Relaxed point defects in Nb2MoO8 (P1)

Each is one defect in a periodic cell, named by the atoms that it adds and removes. Nearby atoms may have rearranged, and its site needn't be the most stable one. Unless it was free, the lattice is the bulk crystal's, which may come from another functional.

Sb in place of one Mo atom (Mo7Nb16O64Sb, charge +2, atomic moments summing to 0.9 μB), loosely relaxed in r2SCAN:
88
Lattice="-7.735 -7.9595 -0.0008 -5.7825 0.0734 10.0893 -11.5527 3.9882 -0.0012" pbc="T T T"
O -7.745 -5.789 0.037
Nb -15.438 -3.999 0.02
Nb -11.59 -4.015 0.038
Nb -3.88 -0.044 0.016
O -11.6 -1.819 0.113
O -3.894 -1.831 0.1
O -7.724 2.171 0.052
O -13.519 -3.755 0.53
O -5.811 -3.754 0.524
O -17.381 -3.75 0.495
O -9.657 -3.743 0.513
O -13.505 0.228 0.452
O -9.653 0.213 0.46
O -5.802 0.226 0.498
O -1.943 0.222 0.493
O -19.313 -3.763 2.137
O -15.428 0.212 2.147
O -7.728 0.2 2.125
O -11.582 0.344 2.1
O -11.594 -3.772 2.191
O -15.448 -3.629 2.157
O -7.718 -3.635 2.164
O -3.883 0.343 2.155
O -9.618 -5.631 2.619
Nb -17.392 -3.461 2.639
Nb -13.503 0.546 2.645
Nb -9.652 0.517 2.604
O -13.569 2.344 2.626
O -9.601 2.309 2.571
Nb -9.679 -7.428 2.65
O -13.61 -5.637 2.682
Nb -9.652 -3.453 2.677
Nb -5.784 -3.482 2.706
Nb -13.516 -3.444 2.706
O -17.45 -1.664 2.697
O -9.73 -1.65 2.711
O -5.742 -1.686 2.749
O -13.451 -1.649 2.678
Nb -5.826 0.526 2.661
O -17.369 -3.837 4.522
O -13.547 -3.654 4.628
O -9.597 -3.72 4.574
O -21.198 -3.619 4.575
O -5.804 0.314 4.58
O -13.474 0.371 4.553
O -9.558 0.392 4.555
O -17.208 0.205 4.654
O -12.996 -5.58 6.319
O -16.163 -2.127 6.26
O -9.077 -1.582 6.261
O -11.406 0.137 6.341
Mo -13.039 0.722 6.347
O -12.805 2.422 6.321
O -11.457 -7.803 6.377
Mo -13.146 -7.279 6.366
O -9.893 -5.55 6.448
Sb -17.508 -3.802 6.402
O -7.574 -3.806 6.388
O -15.464 -3.287 6.376
Mo -9.22 -3.322 6.368
Mo -21.069 -3.221 6.392
Mo -13.108 -3.193 6.396
O -11.391 -3.165 6.366
O -19.242 -2.994 6.354
O -13.509 -1.534 6.417
Mo -9.288 0.493 6.378
Mo -16.951 0.834 6.386
O -7.593 0.759 6.39
O -15.236 0.993 6.376
O -5.969 -1.543 6.454
O -17.572 -5.706 6.576
O -13.52 -3.739 8.13
O -17.187 0.053 8.065
O -21.159 -3.72 8.168
O -9.606 -3.556 8.178
O -9.572 0.123 8.175
O -13.445 0.429 8.158
O -5.772 0.425 8.182
O -17.357 -3.495 8.256
O -17.364 2.225 9.912
O -17.389 -5.736 9.981
O -21.245 -1.742 9.991
O -13.504 -1.744 9.971
Nb -17.364 0.032 10.021
Nb -13.508 0.055 10.031
Nb -13.512 -3.923 10.078
Nb -9.669 -3.932 10.07
Nb -5.81 0.037 10.06

Ru in place of one Mo atom (Mo7Nb16O64Ru, charge -4), loosely relaxed in r2SCAN:
88
Lattice="-7.735 -7.9595 -0.0008 -5.7825 0.0734 10.0893 -11.5527 3.9882 -0.0012" pbc="T T T"
O -7.718 -5.827 0.028
Nb -15.399 -3.982 -0.003
O -15.426 -1.789 0.011
O -3.825 -1.774 0.009
Nb -11.582 0.001 0.019
Nb -7.717 -0.007 0.01
O -7.693 2.167 0.019
Nb -11.533 3.956 0.021
O -11.567 -5.808 0.054
O -11.562 -1.804 0.131
O -11.554 2.154 0.149
O -17.34 -3.732 0.415
O -5.78 -3.688 0.447
O -13.486 -3.716 0.469
O -9.602 -3.717 0.471
O -5.783 0.246 0.472
O -1.913 0.248 0.499
O -13.496 0.253 0.524
O -9.635 0.261 0.48
O -15.387 -3.689 2.138
O -7.715 -3.672 2.143
O -19.274 -3.681 2.191
O -11.544 -3.692 2.18
O -15.412 0.32 2.171
O -11.563 0.308 2.22
O -7.71 0.302 2.158
O -3.842 0.289 2.175
O -17.341 -1.554 2.473
O -5.791 -1.622 2.528
O -13.507 -5.639 2.62
O -9.637 -5.598 2.626
Nb -17.315 -3.381 2.642
Nb -13.463 -3.444 2.647
Nb -9.635 -3.402 2.636
O -9.625 -1.589 2.62
O -13.491 2.352 2.631
O -9.613 2.391 2.574
Nb -9.637 -7.402 2.651
Nb -5.801 -3.448 2.651
O -13.489 -1.628 2.654
Nb -13.502 0.548 2.666
Nb -5.77 0.507 2.659
Nb -9.641 0.586 2.653
O -17.184 -3.472 4.423
O -21.129 -3.669 4.519
O -13.375 -3.722 4.495
O -9.638 -3.623 4.491
O -5.747 0.206 4.513
O -17.395 0.367 4.49
O -9.646 0.444 4.529
O -13.498 0.341 4.556
O -19.101 -3.458 6.35
O -11.418 -7.71 6.395
O -13.325 -5.866 6.391
O -9.555 -5.62 6.368
O -17.111 -5.48 6.357
O -11.477 -3.564 6.364
Ru -17.136 -3.468 6.363
O -7.782 -3.546 6.369
O -15.182 -3.443 6.366
Mo -20.844 -3.325 6.369
Mo -13.388 -3.297 6.359
Mo -9.526 -3.263 6.363
O -5.676 -1.749 6.387
O -13.281 -1.569 6.37
O -17.141 -1.486 6.38
O -9.578 -1.534 6.357
Mo -17.066 0.362 6.384
O -7.624 0.388 6.362
Mo -5.42 0.37 6.384
O -15.298 0.453 6.4
O -11.455 0.521 6.375
Mo -13.199 0.665 6.386
Mo -9.32 0.723 6.38
O -13.275 2.39 6.377
O -21.074 -3.677 8.214
O -13.376 -3.737 8.224
O -9.64 -3.636 8.232
O -5.786 0.162 8.239
O -13.468 0.327 8.213
O -9.632 0.396 8.207
O -17.209 -3.604 8.295
O -17.425 0.319 8.278
Nb -17.32 -3.89 10.059
Nb -13.478 -3.945 10.069
Nb -9.656 -3.893 10.078
O -13.504 -1.734 10.086
Nb -9.632 0.122 10.086

Ru in place of one Mo atom (Mo7Nb16O64Ru, charge -2, atomic moments summing to 1.8 μB), loosely relaxed in r2SCAN:
88
Lattice="-7.735 -7.9595 -0.0008 -5.7825 0.0734 10.0893 -11.5527 3.9882 -0.0012" pbc="T T T"
O -11.57 -5.825 0.034
O -7.715 -5.825 0.007
O -15.432 -1.805 0.004
O -7.716 -1.81 0.029
O -3.843 -1.794 0.002
Nb -11.585 -0.022 0.012
Nb -7.718 -0.015 0.009
Nb -3.849 0.014 0.002
O -11.553 2.155 0.025
O -7.689 2.155 0.005
Nb -11.53 3.96 0.002
O -11.574 -1.813 0.112
O -17.343 -3.753 0.427
O -13.485 -3.737 0.45
O -9.605 -3.73 0.492
O -5.78 -3.703 0.498
O -9.642 0.243 0.488
O -5.781 0.225 0.497
O -1.915 0.228 0.487
O -13.5 0.255 0.504
O -15.391 -3.702 2.125
O -19.276 -3.699 2.157
O -11.548 -3.696 2.158
O -7.714 -3.68 2.17
O -15.419 0.312 2.173
O -11.567 0.312 2.183
O -7.708 0.296 2.164
O -3.844 0.28 2.167
O -17.341 -1.592 2.516
Nb -9.634 -7.417 2.649
O -13.5 -5.635 2.625
O -9.639 -5.615 2.629
Nb -17.315 -3.406 2.641
Nb -13.468 -3.428 2.637
Nb -9.643 -3.42 2.649
O -13.491 -1.616 2.616
O -9.635 -1.609 2.643
O -5.786 -1.641 2.649
O -13.493 2.349 2.631
O -9.624 2.357 2.581
Nb -5.804 -3.457 2.668
Nb -13.506 0.545 2.663
Nb -5.772 0.524 2.661
Nb -9.642 0.56 2.652
O -17.176 -3.562 4.438
O -21.134 -3.669 4.532
O -13.367 -3.666 4.483
O -9.658 -3.647 4.521
O -17.399 0.277 4.545
O -13.498 0.341 4.561
O -5.753 0.282 4.558
O -9.629 0.395 4.555
O -11.436 -7.569 6.374
O -13.311 -5.649 6.384
O -9.494 -5.612 6.37
O -17.129 -5.515 6.369
O -19.103 -3.508 6.361
O -15.168 -3.483 6.366
O -11.502 -3.529 6.365
O -7.749 -3.532 6.381
Ru -17.108 -3.415 6.368
Mo -20.837 -3.316 6.37
Mo -13.351 -3.27 6.363
Mo -9.488 -3.266 6.369
O -5.673 -1.719 6.382
O -17.166 -1.632 6.38
O -13.311 -1.549 6.366
O -9.546 -1.545 6.358
O -15.346 0.422 6.391
O -7.594 0.446 6.369
Mo -17.079 0.546 6.383
O -11.453 0.523 6.378
Mo -5.421 0.614 6.381
Mo -13.179 0.668 6.386
Mo -9.298 0.711 6.381
O -13.346 2.379 6.38
O -21.118 -3.677 8.191
O -13.362 -3.674 8.243
O -9.672 -3.649 8.219
O -5.762 0.246 8.186
O -17.409 0.252 8.221
O -13.483 0.313 8.201
O -9.621 0.349 8.185
O -17.173 -3.627 8.284
Nb -21.181 -3.924 10.08
Nb -17.315 -3.925 10.063
Nb -13.481 -3.941 10.077
Nb -9.662 -3.915 10.081

Ru in place of one Mo atom (Mo7Nb16O64Ru, atomic moments summing to 1.8 μB), loosely relaxed in r2SCAN:
88
Lattice="-7.735 -7.9595 -0.0008 -5.7825 0.0734 10.0893 -11.5527 3.9882 -0.0012" pbc="T T T"
O -11.592 -5.799 0.008
O -7.737 -5.806 0.018
O -15.445 -1.815 0.001
O -7.719 -1.818 0.027
O -7.719 2.162 0.003
O -5.804 -3.752 0.517
O -17.363 -3.743 0.496
O -13.505 -3.742 0.459
O -9.645 -3.74 0.507
O -13.505 0.238 0.478
O -9.651 0.227 0.486
O -5.789 0.229 0.491
O -1.931 0.227 0.487
O -15.425 -3.696 2.133
O -11.58 -3.688 2.135
O -11.575 0.289 2.143
O -19.292 -3.694 2.156
O -7.73 -3.695 2.18
O -15.43 0.293 2.16
O -7.719 0.293 2.157
O -3.859 0.287 2.152
O -13.517 -5.617 2.618
O -9.671 -5.621 2.639
Nb -17.351 -3.455 2.649
Nb -13.507 -3.432 2.649
O -13.508 -1.628 2.608
O -9.659 -1.637 2.645
O -13.503 2.346 2.625
O -9.652 2.337 2.64
Nb -9.662 -7.425 2.655
Nb -5.807 -3.451 2.672
Nb -9.658 -3.443 2.669
O -17.36 -1.652 2.665
O -5.799 -1.649 2.669
Nb -13.505 0.542 2.659
Nb -9.648 0.532 2.658
Nb -5.788 0.543 2.657
O -17.217 -3.673 4.543
O -13.461 -3.639 4.526
O -21.147 -3.654 4.55
O -9.667 -3.656 4.562
O -17.337 0.284 4.572
O -13.455 0.336 4.551
O -9.599 0.334 4.556
O -5.737 0.336 4.551
O -11.427 -7.506 6.364
Mo -13.143 -7.28 6.373
O -17.138 -5.558 6.364
O -13.303 -5.582 6.374
O -9.457 -5.583 6.371
O -19.107 -3.482 6.375
O -15.259 -3.519 6.363
O -11.499 -3.507 6.379
O -7.628 -3.513 6.377
Ru -17.062 -3.375 6.369
Mo -20.836 -3.294 6.37
Mo -13.227 -3.275 6.375
Mo -9.344 -3.291 6.381
O -17.143 -1.655 6.379
O -13.322 -1.563 6.372
O -9.476 -1.581 6.381
O -5.605 -1.603 6.367
O -7.561 0.446 6.376
O -15.288 0.484 6.375
O -11.416 0.467 6.376
Mo -17.004 0.684 6.374
Mo -13.131 0.68 6.378
Mo -9.27 0.685 6.377
O -13.27 2.389 6.376
O -21.16 -3.662 8.179
O -17.202 -3.706 8.189
O -13.472 -3.66 8.213
O -9.666 -3.673 8.192
O -17.339 0.288 8.172
O -13.456 0.313 8.193
O -9.594 0.332 8.191
O -5.723 0.314 8.191
Nb -21.212 -3.924 10.073
Nb -17.351 -3.925 10.08
Nb -13.514 -3.93 10.085
Nb -9.67 -3.93 10.082
O -17.369 -1.749 10.056
O -9.657 -1.747 10.087
Nb -17.367 0.055 10.075
Nb -13.506 0.054 10.082
Nb -9.648 0.053 10.082
O -17.346 2.234 10.071
Nb -17.341 4.039 10.078

Ru in place of one Mo atom (Mo7Nb16O64Ru, charge +2), loosely relaxed in r2SCAN:
88
Lattice="-7.735 -7.9595 -0.0008 -5.7825 0.0734 10.0893 -11.5527 3.9882 -0.0012" pbc="T T T"
O -7.767 -5.791 0.02
Nb -7.746 -3.992 0.007
O -15.473 -1.819 0.001
O -7.754 -1.822 0.006
Nb -15.444 -0.02 -0.003
O -7.753 2.171 0.025
Nb -11.602 -3.968 0.084
O -5.826 -3.767 0.515
O -17.395 -3.731 0.508
O -13.534 -3.726 0.503
O -9.678 -3.74 0.517
O -13.513 0.223 0.488
O -9.674 0.242 0.504
O -5.819 0.24 0.492
O -1.969 0.246 0.478
O -19.33 -3.69 2.13
O -11.588 0.299 2.139
O -3.891 0.308 2.14
O -15.472 -3.685 2.161
O -11.609 -3.688 2.159
O -7.743 -3.697 2.175
O -15.447 0.282 2.156
O -7.749 0.299 2.162
O -13.556 -5.605 2.626
Nb -17.41 -3.476 2.574
O -13.528 -1.641 2.646
O -13.538 2.353 2.629
Nb -9.706 -7.419 2.651
O -9.711 -5.616 2.654
Nb -13.553 -3.436 2.687
Nb -9.651 -3.438 2.699
Nb -5.808 -3.441 2.684
O -9.691 -1.637 2.651
O -5.823 -1.645 2.679
Nb -9.667 0.536 2.679
Nb -13.516 0.552 2.665
Nb -5.822 0.554 2.656
O -17.408 -1.682 2.755
O -9.678 2.359 2.762
O -21.111 -3.659 4.554
O -13.531 -3.661 4.593
O -17.33 -3.604 4.633
O -9.605 -3.642 4.59
O -17.296 0.31 4.588
O -13.458 0.324 4.552
O -9.588 0.294 4.569
O -5.734 0.372 4.558
O -11.392 -7.526 6.352
Mo -13.099 -7.248 6.361
O -17.281 -5.552 6.351
O -9.436 -5.608 6.375
O -13.18 -5.536 6.372
O -15.382 -3.698 6.361
O -7.528 -3.604 6.386
O -19.072 -3.49 6.408
Ru -17.053 -3.402 6.382
O -11.401 -3.38 6.394
Mo -20.83 -3.315 6.368
Mo -13.109 -3.303 6.396
Mo -9.226 -3.286 6.402
O -17.074 -1.706 6.409
O -13.44 -1.62 6.387
O -9.279 -1.578 6.404
O -5.615 -1.518 6.362
O -11.417 0.334 6.376
O -15.277 0.534 6.375
O -7.555 0.608 6.377
Mo -13.111 0.658 6.375
Mo -9.273 0.695 6.378
Mo -16.985 0.779 6.377
O -13.17 2.371 6.37
O -17.278 -3.665 8.138
O -21.163 -3.687 8.178
O -13.542 -3.683 8.174
O -9.602 -3.678 8.188
O -17.291 0.335 8.168
O -13.464 0.315 8.193
O -9.59 0.331 8.182
O -5.719 0.354 8.173
O -17.412 -5.683 10.033
O -17.385 -1.751 9.967
Nb -5.848 0.062 10.049
Nb -21.233 -3.921 10.068
O -9.692 -1.746 10.081
Nb -9.687 0.048 10.071
Nb -17.373 0.068 10.067
Nb -13.532 0.053 10.074
O -17.382 2.248 10.055

Ru in place of one Mo atom (Mo7Nb16O64Ru, charge -3, atomic moments summing to 0.9 μB), loosely relaxed in r2SCAN:
88
Lattice="-7.735 -7.9595 -0.0008 -5.7825 0.0734 10.0893 -11.5527 3.9882 -0.0012" pbc="T T T"
O -11.567 -5.81 0.024
O -7.715 -5.834 0.006
Nb -15.399 -3.994 -0.002
O -15.425 -1.808 0.02
O -7.71 -1.812 0.015
O -3.84 -1.788 0.008
Nb -11.58 -0.015 0.017
Nb -7.715 -0.013 0.008
Nb -3.85 0.02 0.001
O -7.694 2.159 0.021
Nb -11.533 3.951 0.013
O -11.568 -1.815 0.122
O -11.552 2.15 0.111
O -17.342 -3.748 0.44
O -13.486 -3.734 0.458
O -9.602 -3.726 0.47
O -5.778 -3.711 0.468
O -9.635 0.247 0.495
O -5.78 0.242 0.485
O -1.916 0.236 0.487
O -13.495 0.252 0.512
O -15.387 -3.704 2.142
O -19.277 -3.688 2.178
O -11.544 -3.693 2.153
O -7.712 -3.688 2.151
O -15.414 0.315 2.169
O -11.563 0.306 2.21
O -7.706 0.303 2.165
O -3.844 0.288 2.161
O -17.33 -1.589 2.496
O -13.494 -5.635 2.634
O -9.643 -5.606 2.61
Nb -17.316 -3.399 2.645
Nb -13.462 -3.433 2.642
Nb -9.635 -3.415 2.64
O -13.491 -1.62 2.632
O -9.62 -1.602 2.626
O -5.786 -1.63 2.572
O -13.495 2.356 2.621
O -9.62 2.366 2.597
Nb -9.636 -7.409 2.651
Nb -5.8 -3.446 2.652
Nb -5.773 0.518 2.661
Nb -13.503 0.551 2.665
Nb -9.642 0.565 2.658
O -21.136 -3.654 4.526
O -13.363 -3.686 4.489
O -9.65 -3.64 4.497
O -17.196 -3.529 4.451
O -5.759 0.223 4.533
O -17.387 0.315 4.498
O -13.487 0.357 4.554
O -9.636 0.396 4.551
O -11.445 -7.657 6.381
O -13.33 -5.772 6.389
O -9.576 -5.606 6.374
O -17.117 -5.495 6.364
O -11.49 -3.551 6.367
O -7.774 -3.557 6.371
O -19.115 -3.418 6.362
Ru -17.134 -3.407 6.366
O -15.166 -3.41 6.361
Mo -20.853 -3.308 6.375
Mo -13.371 -3.262 6.359
Mo -9.512 -3.275 6.366
O -5.686 -1.781 6.376
O -9.566 -1.551 6.363
O -17.128 -1.511 6.378
O -13.267 -1.538 6.368
Mo -17.06 0.417 6.38
O -7.619 0.409 6.371
O -15.291 0.467 6.392
O -11.455 0.541 6.379
Mo -5.437 0.482 6.381
Mo -13.198 0.686 6.387
Mo -9.322 0.724 6.383
O -13.287 2.409 6.379
O -21.109 -3.673 8.207
O -13.373 -3.704 8.227
O -9.65 -3.65 8.234
O -5.773 0.171 8.212
O -13.47 0.331 8.214
O -9.631 0.363 8.193
O -17.198 -3.604 8.27
O -17.401 0.291 8.262
Nb -17.316 -3.909 10.057
Nb -13.477 -3.949 10.065
Nb -21.206 0.072 10.08

Ru in place of one Mo atom (Mo7Nb16O64Ru, charge -1, atomic moments summing to 2.7 μB), relaxed in r2SCAN:
88
Lattice="-7.735 -7.9595 -0.0008 -5.7825 0.0734 10.0893 -11.5527 3.9882 -0.0012" pbc="T T T"
O -11.596 -5.806 0.031
O -7.739 -5.809 -0.001
O -7.74 -1.81 0.022
Nb -11.588 -0.017 0.007
Nb -7.724 -0.013 0.002
O -11.574 2.16 0.022
O -11.586 -1.811 0.105
O -17.359 -3.745 0.436
O -13.506 -3.736 0.473
O -9.642 -3.74 0.517
O -5.806 -3.712 0.481
O -9.648 0.248 0.491
O -5.79 0.229 0.497
O -1.928 0.239 0.491
O -13.511 0.252 0.491
O -15.422 -3.688 2.118
O -19.289 -3.687 2.15
O -11.58 -3.694 2.175
O -7.735 -3.68 2.171
O -15.432 0.311 2.152
O -11.577 0.311 2.175
O -7.718 0.298 2.161
O -3.855 0.287 2.162
O -17.364 -1.601 2.521
O -13.526 -5.629 2.644
Nb -17.343 -3.41 2.645
Nb -13.504 -3.432 2.648
O -13.514 -1.625 2.626
O -5.806 -1.641 2.643
O -13.507 2.351 2.638
O -9.644 2.361 2.599
Nb -9.652 -7.417 2.651
O -9.659 -5.615 2.651
Nb -5.813 -3.453 2.664
Nb -9.666 -3.425 2.663
O -9.658 -1.619 2.656
Nb -13.512 0.547 2.659
Nb -5.783 0.528 2.662
Nb -9.648 0.562 2.652
O -21.143 -3.66 4.547
O -13.461 -3.659 4.522
O -17.204 -3.559 4.468
O -17.342 0.277 4.541
O -9.67 -3.652 4.556
O -13.463 0.335 4.554
O -5.734 0.278 4.557
O -9.604 0.38 4.553
O -11.42 -7.549 6.375
O -13.302 -5.64 6.38
O -9.443 -5.598 6.368
O -17.106 -5.53 6.365
O -19.094 -3.523 6.36
O -15.237 -3.515 6.373
O -11.512 -3.547 6.372
O -7.653 -3.519 6.378
Ru -17.052 -3.409 6.372
Mo -20.82 -3.309 6.366
Mo -13.253 -3.287 6.371
Mo -9.366 -3.283 6.374
O -5.59 -1.72 6.38
O -17.168 -1.623 6.382
O -13.285 -1.572 6.368
O -9.495 -1.57 6.365
O -15.274 0.397 6.385
O -7.57 0.426 6.365
Mo -16.999 0.549 6.379
O -11.416 0.495 6.372
Mo -5.403 0.622 6.376
Mo -13.139 0.671 6.38
Mo -9.271 0.703 6.376
O -13.301 2.379 6.377
O -21.128 -3.663 8.177
O -13.46 -3.666 8.219
O -9.675 -3.655 8.189
O -17.351 0.255 8.212
O -13.445 0.311 8.197
O -5.75 0.253 8.182
O -9.596 0.353 8.184
O -17.21 -3.617 8.265
Nb -21.209 -3.917 10.072
Nb -17.351 -3.913 10.071
Nb -13.516 -3.931 10.083
Nb -9.676 -3.91 10.078
O -21.225 -1.723 10.077
O -9.642 -1.721 10.075
Nb -9.643 0.087 10.084
O -13.488 2.24 10.084
Nb -17.331 4.036 10.081

Ti in place of one Nb atom (Mo8Nb15O64Ti, charge +1), loosely relaxed in r2SCAN:
88
Lattice="-7.735 -7.9595 -0.0008 -5.7825 0.0734 10.0893 -11.5527 3.9882 -0.0012" pbc="T T T"
O -7.854 -5.745 0.01
Nb -11.554 -4.1 0.001
O -3.887 -1.858 0.007
O -15.446 -1.843 0.009
O -7.794 -1.798 0.019
Nb -11.61 -0.132 0.026
O -7.741 2.146 0
O -11.419 -5.9 0.055
O -12.58 2.886 0.056
O -1.869 0.068 0.421
O -17.377 -3.8 0.474
O -13.49 -3.829 0.458
O -5.821 -3.753 0.491
O -9.658 -3.71 0.49
O -13.508 0.214 0.477
O -5.831 0.225 0.457
O -9.699 0.305 0.468
O -15.442 -3.705 2.131
O -11.585 -3.719 2.139
O -19.286 -3.635 2.139
O -11.585 0.337 2.112
O -7.731 0.29 2.14
O -3.847 0.261 2.107
O -7.734 -3.68 2.167
O -15.439 0.277 2.151
O -13.516 -5.645 2.62
O -9.697 -5.64 2.587
Nb -13.515 -3.46 2.633
O -13.49 -1.656 2.585
O -5.806 -1.664 2.629
O -17.359 -1.642 2.602
O -9.72 -1.644 2.614
Nb -9.627 -7.444 2.675
Nb -9.66 -3.451 2.668
Nb -5.811 -3.469 2.705
Nb -17.382 -3.448 2.67
Nb -13.525 0.538 2.656
Nb -9.634 0.537 2.675
Nb -5.774 0.512 2.675
O -13.529 2.338 2.664
O -9.667 2.342 2.687
O -13.464 -3.655 4.533
O -21.07 -3.642 4.543
O -13.478 0.287 4.544
O -9.549 -3.669 4.559
O -17.291 -3.582 4.577
O -17.296 0.314 4.599
O -9.523 0.28 4.556
O -5.757 0.314 4.551
O -11.379 -7.487 6.263
O -17.103 -5.603 6.332
O -11.401 -3.548 6.335
Mo -13.112 -3.314 6.34
O -11.399 0.451 6.325
Mo -13.108 0.664 6.349
O -13.267 2.367 6.348
Mo -13.09 -7.278 6.385
O -13.276 -5.575 6.37
O -9.383 -5.594 6.39
O -19.098 -3.56 6.417
O -15.253 -3.518 6.394
O -7.541 -3.548 6.44
Mo -20.808 -3.31 6.383
Mo -16.968 -3.302 6.41
Mo -9.258 -3.323 6.389
O -13.252 -1.611 6.363
O -9.402 -1.621 6.386
O -5.536 -1.582 6.366
O -15.274 0.438 6.42
Mo -16.978 0.705 6.426
Mo -9.224 0.655 6.379
O -17.131 -1.598 6.524
O -7.513 0.428 6.464
O -17.279 -3.796 8.206
O -21.189 -3.687 8.182
O -13.408 -3.655 8.191
O -9.637 -3.695 8.195
O -13.422 0.302 8.18
O -9.656 0.297 8.179
O -5.495 0.335 8.202
O -17.289 0.517 8.31
Ti -13.375 -7.506 10.018
O -17.378 -1.82 10.005
Nb -21.217 -3.932 10.07
Nb -13.517 -3.81 10.062
Nb -21.235 0.035 10.078
Nb -9.753 0.007 10.054
Nb -13.559 0.1 10.058

Ti in place of one Nb atom (Mo8Nb15O64Ti, charge +3, atomic moments summing to 1.7 μB), loosely relaxed in r2SCAN:
88
Lattice="-7.735 -7.9595 -0.0008 -5.7825 0.0734 10.0893 -11.5527 3.9882 -0.0012" pbc="T T T"
Nb -3.895 -4.001 0.007
O -15.524 -1.817 0.027
O -11.639 2.178 0.007
O -11.639 -5.761 0.054
Nb -11.578 -3.969 0.122
O -7.722 -1.816 0.062
O -17.382 -3.842 0.43
O -9.64 -3.77 0.539
O -13.519 -3.686 0.508
O -13.526 0.221 0.488
O -9.662 0.241 0.477
O -5.807 0.255 0.478
O -1.964 0.256 0.46
O -5.821 -3.777 0.556
O -15.508 -3.683 2.129
O -19.275 -3.648 2.111
O -3.868 0.307 2.124
O -7.699 -3.813 2.222
O -11.594 -3.641 2.209
O -15.472 0.265 2.189
O -11.579 0.257 2.151
O -7.733 0.34 2.154
Ti -17.403 -3.988 2.348
Nb -9.657 -7.471 2.629
O -13.528 -5.553 2.585
O -9.694 -5.633 2.644
O -9.583 -1.692 2.587
O -13.57 -1.611 2.622
Nb -5.785 0.61 2.629
O -13.516 2.347 2.578
Nb -9.646 -3.565 2.728
Nb -13.599 -3.419 2.674
Nb -5.818 -3.316 2.667
O -5.848 -1.559 2.662
Nb -9.658 0.287 2.683
Nb -13.51 0.528 2.661
O -9.685 2.246 2.704
O -17.287 -2.317 3.606
O -17.308 -3.431 4.339
O -21.176 -3.683 4.517
O -17.326 0.283 4.512
O -13.43 0.351 4.54
O -5.688 0.411 4.521
O -13.491 -3.628 4.553
O -9.623 -3.619 4.589
O -9.632 0.238 4.556
O -17.181 -5.492 6.167
O -19.071 -3.579 6.24
Mo -13.107 -7.248 6.341
O -9.356 -5.592 6.317
O -15.326 -3.521 6.329
Mo -20.797 -3.304 6.317
O -5.548 -1.583 6.291
O -15.278 0.441 6.327
O -7.565 0.544 6.307
Mo -16.98 0.7 6.337
Mo -9.268 0.752 6.347
O -11.396 -7.456 6.385
O -13.274 -5.545 6.389
O -11.433 -3.495 6.384
O -7.571 -3.486 6.376
Mo -13.142 -3.287 6.374
Mo -9.277 -3.261 6.431
O -17.188 -1.61 6.409
O -13.301 -1.581 6.364
O -11.416 0.491 6.388
Mo -13.128 0.687 6.376
O -13.303 2.39 6.388
Mo -17.023 -3.305 6.528
O -9.422 -1.561 6.465
O -5.773 0.281 8.134
O -9.613 -3.72 8.202
O -21.045 -3.627 8.152
O -13.502 -3.636 8.195
O -13.48 0.281 8.183
O -17.29 0.354 8.161
O -9.55 0.465 8.167
O -17.262 -3.654 8.26
Nb -21.189 -3.897 10.029
O -9.708 -1.728 10.042
Nb -17.371 0.088 10.041
Nb -9.682 0.077 10.043
Nb -5.855 0.073 10.01
O -13.496 -5.728 10.054
Nb -13.52 -3.917 10.076
O -17.368 -1.722 10.068
Nb -13.527 0.071 10.067
O -13.472 2.254 10.061

Ti in place of one Nb atom (Mo8Nb15O64Ti, charge +2, atomic moments summing to 0.8 μB), loosely relaxed in r2SCAN:
88
Lattice="-7.735 -7.9595 -0.0008 -5.7825 0.0734 10.0893 -11.5527 3.9882 -0.0012" pbc="T T T"
O -15.515 -1.809 0.012
Nb -15.44 -0.012 0.006
O -11.629 2.182 0.011
O -11.638 -5.754 0.053
Nb -11.58 -3.966 0.14
O -7.71 -1.811 0.076
O -17.379 -3.835 0.424
O -9.637 -3.765 0.541
O -13.519 -3.68 0.515
O -13.523 0.228 0.485
O -9.66 0.246 0.481
O -5.806 0.263 0.479
O -1.965 0.265 0.456
O -5.816 -3.774 0.557
O -19.275 -3.656 2.107
O -15.517 -3.66 2.129
O -3.868 0.308 2.125
O -7.693 -3.816 2.227
O -11.594 -3.641 2.219
O -11.576 0.25 2.152
O -15.469 0.268 2.187
O -7.733 0.343 2.159
Ti -17.4 -3.985 2.335
Nb -9.654 -7.464 2.625
O -13.534 -5.55 2.587
O -9.693 -5.633 2.648
O -9.576 -1.691 2.596
O -13.57 -1.61 2.63
Nb -5.786 0.617 2.627
O -13.516 2.346 2.572
Nb -9.642 -3.554 2.723
Nb -13.606 -3.41 2.678
Nb -5.815 -3.313 2.662
O -5.848 -1.556 2.666
Nb -9.656 0.301 2.674
Nb -13.505 0.535 2.661
O -9.696 2.249 2.707
O -17.399 -2.332 3.62
O -17.249 -3.45 4.339
O -21.176 -3.688 4.515
O -17.311 0.276 4.507
O -13.427 0.356 4.541
O -5.69 0.407 4.521
O -13.505 -3.64 4.557
O -9.622 -3.617 4.587
O -9.63 0.242 4.554
O -17.194 -5.493 6.171
O -19.069 -3.57 6.227
Mo -13.106 -7.257 6.341
O -9.366 -5.594 6.311
Mo -20.8 -3.305 6.314
O -5.556 -1.595 6.283
O -15.277 0.44 6.329
O -7.569 0.551 6.306
Mo -16.981 0.691 6.338
Mo -9.275 0.748 6.347
O -11.394 -7.479 6.383
O -13.255 -5.555 6.391
O -15.329 -3.544 6.35
O -11.432 -3.492 6.378
O -7.572 -3.499 6.369
Mo -13.145 -3.288 6.374
Mo -9.279 -3.262 6.428
O -17.179 -1.62 6.405
O -13.307 -1.587 6.355
O -11.415 0.473 6.389
Mo -13.129 0.683 6.378
O -13.287 2.386 6.389
Mo -17.028 -3.316 6.539
O -9.409 -1.559 6.458
O -21.043 -3.623 8.146
O -5.779 0.275 8.128
O -9.615 -3.707 8.197
O -13.501 -3.632 8.193
O -13.484 0.283 8.182
O -17.294 0.351 8.158
O -9.552 0.469 8.166
O -17.282 -3.652 8.268
Nb -21.182 -3.898 10.027
O -9.708 -1.721 10.036
Nb -17.37 0.085 10.044
Nb -9.682 0.08 10.049
Nb -5.859 0.069 10.009
O -13.486 -5.724 10.057
Nb -13.517 -3.919 10.073
O -17.359 -1.719 10.067
Nb -13.525 0.066 10.066
O -13.468 2.262 10.067
